Relaxed structures from a DFT study of As on O's site in HfZrO4 (P-1)

They can include metastable forms and reference structures, such as a clean host or a free molecule. Learned potentials proposed many of the starting structures, and made any amorphous part.

A periodic cell (AsHf12O47Zr12, charge +3), relaxed in r2SCAN:
72
Lattice="-6.0065 5.1987 -5.2178 -6.0416 -5.2094 -5.2139 -3.3502 0.0228 10.493" pbc="T T T"
O -8.584 -0.831 -7.116
Zr -10.351 0.105 -6.641
Hf -7.476 -2.41 -6.353
Hf -7.243 2.851 -6.255
O -9.098 1.793 -6.246
O -10.96 -1.3 -5.28
O -6.431 -3.943 -5.168
O -11.36 1.263 -5.096
O -6.231 1.308 -5.085
O -8.129 -1.751 -4.432
O -8.092 3.398 -4.417
Hf -5.059 -2.738 -4.266
Hf -9.843 -2.838 -4.095
Hf -9.853 2.426 -4.122
Zr -6.973 -0.169 -3.711
Zr -12.05 -0.241 -3.644
O -8.712 0.859 -3.476
O -10.466 -1.373 -2.694
O -5.395 -1.356 -2.733
O -5.294 3.856 -2.68
O -5.717 -3.908 -2.582
O -5.848 1.359 -2.486
O -10.963 1.352 -2.431
O -7.665 -0.881 -1.806
O -7.643 4.285 -1.791
O -12.759 -0.894 -1.749
O -2.437 -0.729 -1.683
Zr -9.358 0.193 -1.522
Zr -4.253 0.222 -1.502
Zr -14.486 0.208 -1.449
Hf -6.468 -2.383 -1.083
Hf -6.491 2.776 -1.051
O -8.132 -3.527 -0.786
O -8.25 1.732 -0.754
O -3.146 1.816 -0.834
O -9.975 -1.29 -0.1
O -4.884 -1.293 -0.114
O -5.391 1.265 0.144
O -10.619 1.316 0.304
O -7.199 -1.73 0.779
O -7.231 3.485 0.824
O -12.348 -1.674 0.851
Hf -8.866 -2.863 1.099
Hf -8.886 2.398 1.162
Zr -10.966 -0.393 1.54
Zr -0.943 -0.261 1.535
Zr -6.02 -0.222 1.536
O -2.637 0.858 1.812
O -7.711 -4.282 1.906
O -7.722 0.882 1.858
As -11.96 2.209 2.163
O -9.534 -1.431 2.529
O -4.439 -1.376 2.522
O -9.46 3.857 2.598
O -10.071 -3.859 2.754
O -9.968 1.224 2.83
O -4.93 1.333 2.773
O -6.763 -0.958 3.462
Zr -3.36 0.2 3.745
Zr -8.402 0.234 3.787
Hf -5.589 -2.423 4.149
Hf -5.551 2.808 4.161
O -7.251 1.744 4.498
O -7.3 -3.542 4.65
O -9.241 -1.243 5.114
O -4.126 -1.297 5.194
O -9.079 3.974 5.226
O -4.432 1.291 5.38
O -6.547 -1.686 6.144
Hf -8.015 2.407 6.391
Zr -5.086 -0.13 6.853
O -6.847 0.898 7.074

A periodic cell (AsHf12O47Zr12, charge +2, atomic moments summing to 0.7 μB), relaxed in r2SCAN:
72
Lattice="-6.0065 5.1987 -5.2178 -6.0416 -5.2094 -5.2139 -3.3502 0.0228 10.493" pbc="T T T"
O -11.02 -1.083 -8.231
O -8.472 -0.784 -7.031
Zr -10.27 0.195 -6.6
Hf -7.407 -2.411 -6.323
Hf -7.412 2.81 -6.325
O -9.114 1.739 -6.044
O -10.96 -1.299 -5.328
O -6.412 -3.864 -5.124
O -6.265 1.26 -5.108
O -11.406 1.264 -5.046
O -8.153 -1.704 -4.415
O -8.148 3.469 -4.407
Hf -4.854 -2.614 -4.167
Hf -9.842 -2.82 -4.109
Hf -9.864 2.419 -4.1
Zr -7.008 -0.17 -3.697
Zr -12.06 -0.219 -3.626
O -8.698 0.909 -3.386
O -10.46 -1.358 -2.687
O -5.404 -1.232 -2.712
O -5.675 -3.759 -2.486
O -5.816 1.546 -2.492
O -10.995 1.359 -2.426
O -7.661 -0.847 -1.752
O -2.533 -0.83 -1.766
O -7.463 4.335 -1.821
O -12.751 -0.889 -1.705
Zr -9.4 0.216 -1.478
Zr -4.259 0.242 -1.509
Zr -14.535 0.19 -1.432
Hf -6.474 -2.36 -1.052
Hf -6.541 2.755 -0.952
O -8.146 -3.508 -0.77
O -3.108 1.8 -0.831
O -8.228 1.75 -0.742
O -9.954 -1.309 -0.054
O -4.91 -1.269 -0.097
O -10.505 1.251 0.182
O -5.392 1.267 0.159
O -12.233 -1.844 0.936
O -7.193 -1.774 0.869
O -7.223 3.447 0.902
As -13.271 0.085 0.968
Hf -8.896 -2.889 1.13
Hf -8.952 2.416 1.162
Zr -0.94 -0.206 1.451
Zr -10.819 -0.266 1.622
Zr -6.038 -0.226 1.569
O -7.802 0.836 1.834
O -2.617 0.89 1.81
O -7.781 -4.373 1.875
O -4.432 -1.352 2.54
O -9.597 3.848 2.546
O -9.451 -1.439 2.61
O -10.128 -3.864 2.753
O -10.057 1.346 2.785
O -4.9 1.351 2.76
O -6.695 -0.813 3.545
Zr -3.317 0.202 3.73
Zr -8.424 0.247 3.793
Hf -5.591 -2.394 4.206
Hf -5.509 2.796 4.164
O -7.37 -3.341 4.453
O -7.269 1.782 4.456
O -9.26 3.867 5.109
O -4.012 -1.286 5.156
O -9.188 -1.227 5.177
O -4.445 1.259 5.347
O -6.322 -1.845 6.194
Hf -8.042 2.348 6.323
Zr -5.15 -0.205 6.785
O -6.927 0.826 7.017

A periodic cell (AsHf24O95Zr24, charge +5), relaxed in r2SCAN:
144
Lattice="4.2063 -10.4216 -5.2528 -4.2767 -10.3946 5.2606 -6.9153 -0.0147 -10.4522" pbc="T T T"
Zr -3.589 -10.654 -14.188
O -2.209 -9.086 -13.073
O -4.245 -11.269 -12.258
O -4.296 -6.062 -12.22
Zr -0.95 -10.313 -11.871
Hf -3.179 -12.845 -11.537
Hf -3.131 -7.604 -11.541
O -4.907 -13.858 -11.267
O -4.826 -8.684 -11.269
O -6.76 -16.866 -10.555
O -6.678 -6.478 -10.551
O -6.664 -1.244 -10.578
O -6.703 -11.68 -10.529
O -1.593 -11.745 -10.547
O -2.056 -9.182 -10.365
O -3.86 -6.972 -9.655
O -3.91 -12.192 -9.621
Hf -5.809 -18.221 -9.412
Hf -5.634 -13.237 -9.355
Hf -5.584 -8.018 -9.376
Hf -0.497 -8.031 -9.393
Hf -5.578 -2.819 -9.348
Zr -7.83 -10.555 -8.959
Zr -2.742 -15.891 -8.923
Zr -7.923 -15.787 -8.901
Zr -2.707 -10.67 -8.919
Zr -2.674 -5.454 -8.915
Zr -7.825 -5.398 -8.94
O -4.479 -14.818 -8.698
O -4.455 -9.579 -8.653
O 0.603 -9.595 -8.724
O -4.39 -4.304 -8.651
O -6.226 -6.53 -7.953
O -6.132 -1.335 -7.96
O -6.335 -16.944 -7.94
O -6.378 -11.762 -7.885
O -1.129 -11.819 -7.945
O -1.116 -6.614 -7.947
O -6.734 -14.263 -7.705
O -1.643 -14.319 -7.736
O -1.665 -9.086 -7.713
O -6.752 -9.01 -7.746
O -6.716 -3.829 -7.724
O -3.459 -16.542 -7.033
O -3.436 -11.322 -7.006
O 1.73 -11.252 -7.043
O -3.436 -6.129 -7.006
O -8.532 -6.041 -6.97
Zr -5.138 -10.261 -6.79
Zr -5.152 -15.431 -6.745
O -8.519 -11.035 -6.659
Zr -0.047 -10.212 -6.749
Zr -5.133 -4.989 -6.74
Hf -7.333 -7.498 -6.393
Hf -2.289 -18.048 -6.303
Hf -2.22 -12.838 -6.311
Hf -2.258 -7.634 -6.309
Hf -7.29 -12.901 -6.243
O -4.003 -19.148 -6.109
O 1.12 -8.66 -6.057
O -9.137 -8.642 -6.135
O -3.943 -13.929 -6.036
O -9.079 -13.79 -6.002
O -4.134 -8.683 -5.956
O -3.953 -3.494 -6.014
O -5.832 -16.915 -5.327
O -0.707 -16.913 -5.334
O -5.678 -11.763 -5.257
O -0.667 -11.698 -5.337
O -5.836 -6.573 -5.298
O -0.707 -6.5 -5.34
As -8.465 -10.07 -5.166
O -6.733 -9.432 -5.196
O -6.288 -14.354 -5.104
O -1.155 -14.358 -5.116
O -1.186 -9.151 -5.107
O -6.278 -3.984 -5.101
O -1.132 -3.936 -5.107
O -3.03 -17.406 -4.427
O -2.939 -12.22 -4.379
O 2.148 -12.161 -4.422
O -8.046 -12.049 -4.373
O -8.144 -7.122 -4.359
O 2.13 -6.94 -4.429
O -3.022 -1.775 -4.431
O -2.953 -6.998 -4.35
Hf -4.614 -13.328 -4.143
Hf 0.394 -13.216 -4.14
Hf -4.606 -7.971 -4.064
Hf 0.403 -8.027 -4.135
Hf -4.725 -2.881 -4.1
Zr -1.815 -15.86 -3.715
Zr -1.796 -10.646 -3.692
Zr -1.765 -5.41 -3.667
Zr -6.514 -10.833 -3.463
O -3.562 -14.837 -3.418
O 1.568 -14.734 -3.442
O -3.59 -9.617 -3.403
O 1.636 -9.514 -3.439
O -3.529 -4.367 -3.418
O -0.242 -16.961 -2.714
O -0.198 -11.763 -2.715
O -5.345 -6.592 -2.68
O -0.188 -6.545 -2.713
O -0.897 -19.405 -2.569
O -5.15 -11.917 -2.587
O -5.87 -14.305 -2.465
O -0.748 -14.243 -2.498
O -5.855 -9.11 -2.514
O -0.691 -9.043 -2.503
O -0.702 -3.833 -2.489
O -2.558 -16.461 -1.782
O -7.625 -11.287 -1.821
O -2.494 -6.062 -1.758
O -2.451 -11.235 -1.701
Zr -4.288 -15.409 -1.479
Zr 0.822 -15.355 -1.546
Zr 0.889 -10.195 -1.532
Zr -4.243 -4.998 -1.489
Zr 0.892 -4.961 -1.498
Zr -4.153 -10.184 -1.399
Hf -1.475 -17.969 -1.079
Hf -1.31 -7.569 -1.083
Hf -1.376 -2.401 -1.07
Hf -6.486 -12.895 -0.985
Hf -1.345 -12.804 -1.049
O -3.09 -13.847 -0.775
O -3.046 -8.617 -0.79
O -3.065 -3.448 -0.798
O -4.954 -11.685 -0.055
O -0.326 -19.495 0.053
O -0.289 -14.317 0.128
O -5.38 -9.127 0.11
O -0.247 -9.123 0.106
O -0.206 -3.891 0.124
O -2.096 -12.129 0.932
O -2.071 -6.945 0.852
Hf -3.831 -13.196 1.106
Hf -3.825 -7.953 1.084
Zr -6.163 -10.618 1.48
O -2.695 -14.712 1.844
O -2.732 -9.566 1.81
O -4.518 -11.739 2.506
Zr -3.73 -10.178 3.563

A periodic cell (AsHf12O47Zr12, charge +5), relaxed in r2SCAN:
72
Lattice="-6.0065 5.1987 -5.2178 -6.0416 -5.2094 -5.2139 -3.3502 0.0228 10.493" pbc="T T T"
O -8.549 -0.777 -7.116
Zr -10.376 0.002 -6.642
O -9.095 1.925 -6.497
Hf -7.492 -2.394 -6.365
Hf -7.181 3.018 -6.171
O -10.98 -1.328 -5.278
O -6.419 -3.894 -5.168
O -6.274 1.33 -5.176
O -11.281 1.263 -5.128
O -8.142 -1.744 -4.457
O -8.105 3.429 -4.403
Hf -5.071 -2.682 -4.274
Hf -9.849 -2.832 -4.118
Hf -9.892 2.477 -4.072
Zr -12.049 -0.226 -3.658
Zr -7.005 -0.145 -3.721
O -8.736 0.876 -3.529
O -10.48 -1.367 -2.723
O -5.407 -1.335 -2.741
O -5.283 3.838 -2.676
O -5.649 -3.898 -2.607
O -10.972 1.389 -2.482
O -5.845 1.358 -2.536
O -7.664 -0.864 -1.811
O -7.63 4.313 -1.786
O -12.732 -0.835 -1.723
O -2.387 -0.698 -1.67
Zr -9.379 0.189 -1.546
Zr -4.254 0.196 -1.528
Zr -14.449 0.263 -1.457
Hf -6.454 -2.366 -1.089
Hf -6.494 2.755 -1.084
O -3.174 1.837 -0.894
O -8.092 -3.54 -0.775
O -8.244 1.765 -0.817
O -9.96 -1.363 -0.153
O -4.876 -1.282 -0.108
O -10.545 1.201 0.131
O -5.418 1.25 0.121
O -7.179 -1.72 0.795
O -7.231 3.487 0.819
O -12.326 -1.774 0.856
Hf -8.847 -2.854 1.072
Hf -8.906 2.459 1.055
Zr -10.973 -0.462 1.405
Zr -6.058 -0.179 1.537
Zr -0.93 -0.208 1.572
O -2.634 0.882 1.815
O -7.692 -4.253 1.919
O -7.883 0.862 1.854
As -12.062 1.744 2.293
O -9.538 -1.36 2.507
O -4.491 -1.341 2.535
O -9.469 3.905 2.605
O -10.065 -3.812 2.728
O -4.956 1.336 2.737
O -10.307 1.553 2.651
O -6.766 -0.891 3.61
Zr -3.359 0.219 3.732
Zr -8.415 0.235 3.757
Hf -5.558 -2.461 4.147
Hf -5.568 2.785 4.111
O -7.312 1.79 4.435
O -7.284 -3.458 4.696
O -9.235 -1.214 5.119
O -4.15 -1.308 5.197
O -4.421 1.279 5.342
O -9.042 4.037 5.269
Hf -8.022 2.368 6.368
O -6.283 -2 6.575
Zr -5.058 -0.086 6.864
O -6.897 0.775 6.977

A periodic cell (AsHf24O95Zr24, charge +5), relaxed in r2SCAN:
144
Lattice="4.2063 -10.4216 -5.2528 -4.2767 -10.3946 5.2606 -6.9153 -0.0147 -10.4522" pbc="T T T"
Zr -3.645 -10.678 -14.178
O -2.29 -9.128 -13.087
O -4.281 -11.291 -12.244
O -4.316 -6.082 -12.237
Zr -1.025 -10.431 -11.911
Hf -3.131 -7.587 -11.553
Hf -3.204 -12.87 -11.523
O -4.901 -13.885 -11.259
O -4.799 -8.704 -11.273
O -6.806 -16.877 -10.58
O -6.701 -11.711 -10.558
O -1.623 -11.749 -10.535
O -6.681 -6.495 -10.539
O -6.673 -1.279 -10.539
O -1.93 -9.168 -10.389
O -3.846 -6.971 -9.665
O -3.9 -12.204 -9.611
Hf -6.002 -18.321 -9.503
Hf -5.638 -13.243 -9.357
Hf -5.587 -8.02 -9.382
Hf -5.618 -2.858 -9.374
Hf -0.534 -7.96 -9.306
O -3.882 -17.649 -9.141
Zr -7.944 -15.787 -8.904
Zr -7.829 -10.642 -8.928
Zr -2.722 -10.648 -8.917
Zr -7.818 -5.436 -8.898
Zr -2.713 -5.407 -8.936
Zr -2.647 -15.73 -8.827
O 0.647 -9.534 -8.791
O -4.478 -14.859 -8.708
O -4.434 -9.549 -8.661
O -4.448 -4.347 -8.651
O -6.261 -11.769 -7.954
O -1.124 -11.772 -7.958
O -6.34 -16.968 -7.949
O -6.239 -6.581 -7.919
O -1.128 -6.557 -7.944
O -6.18 -1.376 -7.92
O -6.753 -14.264 -7.729
O -1.607 -14.251 -7.731
O -6.736 -9.054 -7.722
O -1.63 -9.036 -7.739
O -6.747 -3.863 -7.697
O 1.693 -11.26 -7.065
O -8.56 -11.286 -6.994
O -3.405 -11.258 -7.003
O -3.435 -6.07 -7.005
O -3.328 -16.353 -6.892
O -8.561 -6.147 -6.88
Zr -5.137 -10.209 -6.769
Zr -0.054 -10.204 -6.776
Zr -5.17 -15.405 -6.727
Zr -5.159 -4.993 -6.727
O -4.029 -18.913 -6.494
Hf -7.415 -12.843 -6.348
Hf -2.242 -12.792 -6.295
Hf -7.35 -7.68 -6.346
Hf -2.242 -7.58 -6.308
Hf -2.104 -17.811 -6.153
O -3.976 -13.861 -6.053
O 1.086 -8.644 -6.094
O -3.972 -3.428 -6.052
O -9.129 -13.876 -5.995
O -4.006 -8.628 -6.035
O -9.084 -8.71 -5.782
O -5.769 -11.787 -5.384
O -5.809 -16.91 -5.325
O -0.618 -16.806 -5.251
O -0.688 -11.661 -5.331
O -5.964 -6.523 -5.255
O -0.68 -6.46 -5.331
O -6.302 -14.357 -5.111
O -1.17 -14.3 -5.112
O -6.321 -9.22 -5.094
O -1.2 -9.118 -5.106
O -6.245 -3.937 -5.078
O -1.158 -3.888 -5.118
O -2.999 -1.704 -4.457
O -3.027 -17.378 -4.396
O 2.122 -12.158 -4.426
O -8.163 -12.133 -4.415
O -3.004 -12.143 -4.4
O 2.145 -6.977 -4.438
O -2.996 -6.919 -4.412
Hf -4.668 -13.295 -4.152
Hf -4.671 -7.957 -4.177
Hf 0.394 -13.207 -4.134
Hf 0.398 -8.016 -4.139
Hf -4.665 -2.814 -4.113
Zr -6.765 -10.898 -3.819
Zr -1.806 -15.779 -3.652
Zr -1.821 -10.609 -3.705
Zr -1.766 -5.402 -3.691
O -3.565 -14.77 -3.419
O 1.568 -14.751 -3.418
O -3.681 -9.537 -3.373
O 1.59 -9.531 -3.44
O -3.505 -4.312 -3.418
As -7.845 -8.681 -2.948
O -0.264 -16.967 -2.694
O -5.32 -11.79 -2.712
O -0.25 -11.75 -2.725
O -0.201 -6.557 -2.719
O -6.095 -8.876 -2.578
O -5.266 -6.531 -2.642
O -0.764 -19.455 -2.528
O -5.88 -14.246 -2.48
O -0.745 -14.248 -2.497
O -0.728 -9.046 -2.495
O -0.715 -3.822 -2.495
O -2.585 -16.447 -1.779
O -7.677 -11.204 -1.85
O -2.481 -6.053 -1.759
O -2.515 -11.243 -1.746
Zr -4.307 -15.351 -1.47
Zr 0.841 -15.38 -1.534
Zr 0.861 -10.187 -1.514
Zr 0.851 -4.983 -1.503
Zr -4.168 -4.93 -1.484
Zr -4.177 -10.203 -1.447
Hf -1.5 -18.001 -1.142
Hf -1.358 -12.8 -1.059
Hf -1.329 -7.585 -1.062
Hf -1.333 -2.356 -1.09
Hf -6.513 -12.802 -1.042
O -3.104 -13.837 -0.787
O -3.055 -8.655 -0.751
O -3.049 -3.404 -0.787
O -4.949 -11.644 -0.081
O -0.423 -19.54 0.064
O -0.297 -14.33 0.115
O -5.397 -9.061 0.087
O -0.228 -9.126 0.113
O -0.26 -3.926 0.131
O -2.13 -12.114 0.826
O -2.074 -6.939 0.863
Hf -3.856 -13.174 1.117
Hf -3.782 -7.996 1.158
Zr -6.079 -10.576 1.54
O -2.71 -14.702 1.829
O -2.605 -9.468 1.895
O -4.47 -11.716 2.537
Zr -3.384 -10.197 3.726

A periodic cell (AsHf12O47Zr12, charge +5), relaxed in r2SCAN:
72
Lattice="-6.0065 5.1987 -5.2178 -6.0416 -5.2094 -5.2139 -3.3502 0.0228 10.493" pbc="T T T"
O -8.534 -0.717 -7.162
Zr -10.291 0.218 -6.501
Hf -7.449 -2.368 -6.313
Hf -7.423 2.811 -6.314
O -9.085 1.78 -6.061
O -10.991 -1.269 -5.297
O -6.369 -3.857 -5.137
O -6.275 1.327 -5.104
O -11.378 1.312 -5.03
O -8.207 -1.645 -4.48
O -7.994 3.482 -4.426
Hf -9.893 -2.777 -4.119
Hf -4.735 2.158 -4.09
Hf -9.835 2.468 -4.075
Zr -7.035 -0.173 -3.67
Zr -12.059 -0.179 -3.618
O -8.693 0.947 -3.384
O -5.018 4.026 -2.898
O -10.493 -1.329 -2.687
O -5.416 -1.264 -2.706
O -5.543 -3.826 -2.554
O -5.845 1.473 -2.457
O -10.984 1.398 -2.438
O -7.693 -0.857 -1.779
O -7.493 4.38 -1.781
O -2.494 -0.806 -1.739
O -12.771 -0.771 -1.646
Zr -9.411 0.241 -1.482
Zr -4.257 0.219 -1.466
Hf -6.468 -2.334 -1.06
Hf -6.569 2.758 -0.937
O -8.15 -3.475 -0.818
O -3.122 1.828 -0.849
O -8.254 1.777 -0.726
O -10.023 -1.296 -0.058
O -4.883 -1.26 -0.079
O -10.533 1.261 0.192
O -5.399 1.287 0.156
O -7.208 -1.718 0.805
O -12.351 -1.694 0.91
O -7.214 3.459 0.936
Hf -8.915 -2.812 1.035
As -13.509 -0.361 0.996
Hf -8.938 2.447 1.178
Zr -10.751 -0.21 1.643
Zr -6.037 -0.207 1.563
Zr -1.043 -0.11 1.551
O -7.793 -4.309 1.786
O -7.807 0.852 1.843
O -2.663 0.94 1.816
O -4.402 -1.314 2.549
O -9.447 -1.374 2.584
O -9.576 3.885 2.614
O -10.16 -3.775 2.692
O -4.938 1.384 2.748
O -10.053 1.381 2.794
O -6.697 -0.829 3.539
Zr -8.57 -4.832 3.593
Zr -3.378 0.233 3.764
Zr -8.387 0.271 3.786
Hf -5.537 2.822 4.106
Hf -5.582 -2.395 4.211
O -7.374 -3.383 4.464
O -7.259 1.79 4.508
O -4.023 -1.266 5.193
O -9.201 -1.191 5.18
O -8.826 4.116 5.249
O -4.489 1.298 5.329
O -6.313 -1.882 6.212
Hf -8.196 -2.558 6.276
Zr -5.143 -0.216 6.787
O -6.92 0.773 7.035

A periodic cell (AsHf12O47Zr12, charge +5), relaxed in HSE06:
72
Lattice="-6.0065 5.1987 -5.2178 -6.0416 -5.2094 -5.2139 -3.3502 0.0228 10.493" pbc="T T T"
O -8.551 -0.705 -7.138
Zr -10.33 0.114 -6.573
Hf -7.5 -2.32 -6.265
Hf -7.484 2.75 -6.314
O -9.139 1.751 -6.083
O -6.437 -3.809 -5.167
O -10.966 -1.245 -5.204
O -6.246 1.403 -5.07
O -11.38 1.277 -5.031
O -8.198 -1.621 -4.429
O -7.944 3.497 -4.444
Hf -4.9 -2.584 -4.183
Hf -9.857 -2.801 -4.058
Hf -9.811 2.457 -4.08
Hf -4.718 2.323 -4.005
Zr -12.024 -0.141 -3.603
Zr -6.993 -0.13 -3.627
O -8.674 0.943 -3.353
O -5.418 -1.298 -2.663
O -5.546 -3.879 -2.594
O -10.562 -1.343 -2.616
O -5.266 3.849 -2.615
O -10.971 1.373 -2.427
O -5.845 1.359 -2.424
O -7.697 -0.871 -1.765
O -2.504 -0.803 -1.766
O -7.586 4.357 -1.749
Zr -4.257 0.225 -1.451
O -12.697 -0.686 -1.358
Zr -9.37 0.241 -1.45
Hf -6.461 -2.349 -1.033
Hf -6.466 2.8 -0.986
O -8.134 -3.505 -0.757
O -3.162 1.845 -0.823
O -8.204 1.776 -0.712
O -4.875 -1.254 -0.063
O -9.964 -1.3 -0.009
O -10.507 1.224 0.197
O -5.384 1.28 0.197
As -13.022 -0.158 0.294
O -7.177 -1.73 0.838
O -12.275 -1.76 0.939
O -7.19 3.514 0.982
Hf -8.886 -2.818 1.07
Hf -8.882 2.44 1.164
Zr -6.025 -0.206 1.586
Zr -0.901 -0.145 1.617
Zr -10.742 -0.23 1.701
O -7.79 -4.315 1.932
O -7.774 0.845 1.886
O -2.576 0.927 1.861
O -9.446 -1.387 2.647
O -4.422 -1.337 2.559
O -9.595 3.894 2.627
O -10.263 -3.761 2.671
O -4.896 1.325 2.771
O -10.021 1.359 2.812
Zr -8.854 -4.827 3.569
O -6.721 -0.862 3.573
Zr -3.33 0.188 3.753
Zr -8.37 0.307 3.837
Hf -5.564 -2.404 4.211
Hf -5.458 2.707 4.196
O -7.266 1.841 4.504
O -7.395 -3.58 4.56
O -4.062 -1.294 5.197
O -9.205 -1.14 5.225
O -4.449 1.247 5.343
O -8.66 4.325 5.375
O -6.357 -1.903 6.188
Zr -5.237 -0.24 6.767
O -6.951 0.795 7.033

A periodic cell (AsHf12O47Zr12, charge +4, net moment 1 μB), relaxed in HSE06:
72
Lattice="-6.0065 5.1987 -5.2178 -6.0416 -5.2094 -5.2139 -3.3502 0.0228 10.493" pbc="T T T"
O -8.522 -0.722 -7.142
Zr -10.3 0.145 -6.578
Hf -7.472 -2.342 -6.275
Hf -7.412 2.814 -6.259
O -9.115 1.729 -6.039
O -10.939 -1.241 -5.227
O -6.383 -3.852 -5.141
O -6.257 1.306 -5.056
O -11.41 1.263 -5.038
O -8.176 -1.645 -4.425
O -8.103 3.481 -4.372
Hf -4.869 -2.601 -4.174
Hf -9.853 -2.804 -4.058
Hf -9.834 2.437 -4.085
Hf -4.75 2.37 -4.06
Zr -12.034 -0.133 -3.605
Zr -6.99 -0.145 -3.638
O -8.689 0.908 -3.346
O -5.41 -1.283 -2.682
O -5.26 3.898 -2.685
O -5.548 -3.847 -2.561
O -10.579 -1.336 -2.601
O -10.975 1.371 -2.412
O -5.842 1.392 -2.436
O -2.514 -0.805 -1.759
O -7.577 4.36 -1.755
O -7.686 -0.872 -1.746
Zr -4.257 0.237 -1.47
Zr -9.351 0.25 -1.446
O -12.751 -0.662 -1.335
Hf -6.459 -2.36 -1.04
Hf -6.455 2.818 -1.002
O -3.139 1.83 -0.811
O -8.143 -3.502 -0.742
O -8.175 1.787 -0.725
O -4.901 -1.253 -0.08
O -9.954 -1.29 0.007
O -10.435 1.267 0.199
O -5.374 1.284 0.192
As -12.911 0.014 0.316
O -7.167 -1.759 0.871
O -12.322 -1.692 0.925
O -7.155 3.495 0.982
Hf -8.873 -2.854 1.118
Hf -8.874 2.457 1.162
Zr -6.03 -0.203 1.579
Zr -0.904 -0.203 1.553
Zr -10.695 -0.208 1.703
O -7.808 -4.376 1.94
O -7.801 0.823 1.872
O -2.571 0.93 1.853
O -4.443 -1.329 2.553
O -9.611 3.898 2.568
O -10.218 -3.799 2.724
O -9.427 -1.41 2.662
O -4.896 1.343 2.778
O -10.008 1.378 2.835
O -6.701 -0.817 3.58
Zr -8.823 -4.927 3.679
Zr -3.316 0.206 3.74
Zr -8.372 0.299 3.852
Hf -5.541 -2.364 4.199
Hf -5.463 2.733 4.219
O -7.334 -3.481 4.502
O -7.276 1.857 4.482
O -4.036 -1.258 5.182
O -9.188 -1.188 5.217
O -9.182 3.98 5.187
O -4.459 1.278 5.362
O -6.332 -1.886 6.197
Zr -5.224 -0.217 6.779
O -6.936 0.844 7.031

A periodic cell (AsHf12O47Zr12, charge +3), relaxed in HSE06:
72
Lattice="-6.0065 5.1987 -5.2178 -6.0416 -5.2094 -5.2139 -3.3502 0.0228 10.493" pbc="T T T"
O -11.052 -1.1 -8.221
O -8.468 -0.821 -7.042
Zr -10.23 0.187 -6.565
Hf -7.401 -2.433 -6.314
Hf -7.416 2.828 -6.335
O -9.088 1.705 -6.014
O -10.963 -1.296 -5.325
O -6.374 -3.89 -5.111
O -6.268 1.229 -5.103
O -11.399 1.252 -5.053
O -8.153 -1.709 -4.419
O -8.15 3.481 -4.421
Hf -9.854 -2.819 -4.112
Hf -9.864 2.412 -4.087
Zr -7.028 -0.198 -3.681
Zr -12.07 -0.208 -3.617
O -8.686 0.903 -3.36
O -10.482 -1.349 -2.68
O -5.411 -1.239 -2.729
O -5.53 -3.801 -2.553
O -5.823 1.51 -2.485
O -10.979 1.347 -2.429
O -7.68 -0.868 -1.76
O -2.554 -0.838 -1.796
O -7.477 4.334 -1.836
O -12.765 -0.854 -1.686
Zr -9.398 0.212 -1.471
Zr -4.26 0.237 -1.514
Zr -14.528 0.217 -1.431
Hf -6.454 -2.373 -1.07
Hf -6.553 2.748 -0.946
O -8.138 -3.527 -0.775
O -3.101 1.765 -0.81
O -8.247 1.743 -0.73
O -4.904 -1.27 -0.112
O -9.991 -1.305 -0.032
O -10.526 1.239 0.197
O -5.393 1.253 0.153
O -7.179 -1.764 0.84
O -12.351 -1.595 0.871
O -7.213 3.451 0.909
Hf -8.881 -2.882 1.12
As -13.359 -0.106 1.072
Hf -8.954 2.432 1.166
Zr -0.993 -0.212 1.454
Zr -6.038 -0.226 1.558
Zr -10.788 -0.231 1.672
O -7.792 0.84 1.848
O -2.609 0.897 1.828
O -7.778 -4.378 1.878
O -4.44 -1.335 2.533
O -9.605 3.873 2.546
O -9.444 -1.408 2.604
O -10.114 -3.859 2.751
O -10.037 1.348 2.797
O -4.895 1.351 2.753
O -6.694 -0.802 3.523
Zr -3.325 0.206 3.731
Zr -8.393 0.247 3.787
Hf -5.5 2.807 4.127
Hf -5.59 -2.395 4.191
O -7.391 -3.316 4.41
O -7.255 1.775 4.489
O -9.253 3.867 5.11
O -4.008 -1.261 5.153
O -9.184 -1.226 5.175
O -4.459 1.286 5.349
O -6.299 -1.825 6.173
Hf -8.163 -2.575 6.276
Hf -8.113 2.286 6.321
Zr -5.134 -0.189 6.79
O -6.885 0.881 7.041
